Relaxed structures from a DFT study of a free-standing (001) film of 6 cation layers cut from polar orthorhombic (Pca21) ZrO2; polar axis c, with 1 × (O replaced by NH) on each face per 27 Å² cell, faces named by its polarization as cut

They can include metastable forms, forms that only their symmetry keeps from distorting, and reference structures, such as a clean host or a free molecule. Many lattices were held, and may come from another functional. Learned potentials proposed many of the starting structures, and made any amorphous part.

A film (2 H, 2 N, 22 O and 12 Zr atoms), relaxed in r2SCAN+rVV10:
38
Lattice="5.0622 0 0 0 5.2732 0 0 0 30.9" pbc="T T F"
H 0.396 3.845 6.98
O 0.087 4.354 7.732
O 4.977 1.769 7.794
Zr 0.929 0.592 9.026
Zr 4.064 3.028 9.058
O 2.495 1.777 9.664
O 2.493 4.412 9.766
O 4.982 4.499 10.312
N 5.055 1.849 10.414
Zr 3.556 0.511 11.247
Zr 1.411 3.179 11.252
O 2.877 2.25 12.268
O 1.993 4.956 12.3
O 4.509 0.431 13.044
O 0.321 3.179 13.031
Zr 3.935 2.229 14.055
Zr 1.069 4.854 14.106
O 2.395 3.383 14.815
O 0.152 1.074 15.314
O 2.637 0.881 15.372
O 4.962 3.692 15.619
Zr 1.476 2.357 16.433
Zr 3.955 5.185 16.734
O 2.29 4.054 17.371
O 0.114 1.324 17.76
O 2.659 1.279 18.071
O 4.842 4.037 18.371
Zr 1.418 5.126 19.085
Zr 3.99 2.389 19.31
O 2.44 3.623 20.014
O 0.126 1.008 20.282
O 2.666 1.051 20.788
O 4.99 3.545 20.984
Zr 1.38 2.371 21.767
Zr 3.887 5.015 21.811
O 2.583 3.71 22.678
N 0.128 1.008 22.898
H 0.162 0.988 23.92

A film (2 H, 2 N, 22 O and 12 Zr atoms), relaxed in r2SCAN+rVV10:
38
Lattice="5.0622 0 0 0 5.2732 0 0 0 31.6" pbc="T T F"
H 1.483 1.126 7.007
N 1.581 1.167 8.021
O 4.331 3.726 8.442
Zr 2.851 2.45 9.078
Zr 0.442 5.11 9.288
O 4.038 1.09 9.849
O 1.989 3.976 10.224
O 1.64 1.397 10.696
O 4.713 4.288 11.227
Zr 3.086 0.223 11.653
Zr 0.848 2.857 12
O 4.3 1.653 12.433
O 2.404 3.961 12.968
O 1.955 1.255 13.313
O 0.082 3.563 13.912
Zr 3.482 2.388 14.288
Zr 1.271 5.03 14.667
O 4.674 0.923 15.043
O 2.814 3.907 15.644
O 2.347 1.341 15.956
O 0.487 4.325 16.556
Zr 3.891 0.22 16.933
Zr 1.68 2.862 17.312
O 0.018 1.686 17.688
O 3.206 3.994 18.286
O 2.758 1.288 18.632
O 0.862 3.596 19.167
Zr 4.313 2.393 19.6
Zr 2.075 5.028 19.947
O 0.447 0.961 20.374
O 3.519 3.852 20.904
O 3.171 1.272 21.377
O 1.121 4.159 21.75
Zr 4.718 0.139 22.313
Zr 2.309 2.8 22.521
O 0.83 1.522 23.158
N 3.58 4.079 23.579
H 3.679 4.116 24.593

A film (2 H, 2 N, 22 O and 12 Zr atoms), relaxed in r2SCAN+rVV10:
38
Lattice="5.0622 0 0 0 5.2732 0 0 0 31.3" pbc="T T F"
H 2.056 0.85 7
O 4.075 3.736 7.826
N 1.818 1.013 7.984
Zr 0.197 5.028 8.756
Zr 2.956 2.487 8.984
O 1.44 3.709 9.523
O 4.508 1.333 9.915
O 4.126 4.031 10.441
O 2.147 1.64 10.871
Zr 0.536 2.862 11.35
Zr 3.351 0.239 11.699
O 1.751 4.287 12.134
O 4.907 1.336 12.665
O 4.468 3.905 13.03
O 2.57 0.963 13.589
Zr 0.926 5.034 13.989
Zr 3.776 2.406 14.369
O 2.127 3.587 14.757
O 0.253 1.281 15.343
O 4.856 3.985 15.667
O 2.982 1.685 16.248
Zr 1.335 2.866 16.638
Zr 4.183 0.234 17.017
O 2.528 4.321 17.404
O 0.644 1.367 17.99
O 0.201 3.935 18.342
O 3.358 0.978 18.866
Zr 1.754 5.038 19.309
Zr 4.576 2.401 19.652
O 2.955 3.613 20.087
O 0.958 1.226 20.609
O 0.613 3.92 21.084
O 3.621 1.527 21.453
Zr 2.157 2.784 22.018
Zr 4.808 0.17 22.229
O 3.331 4.165 22.867
N 1.016 1.453 23.285
H 1.111 1.494 24.3
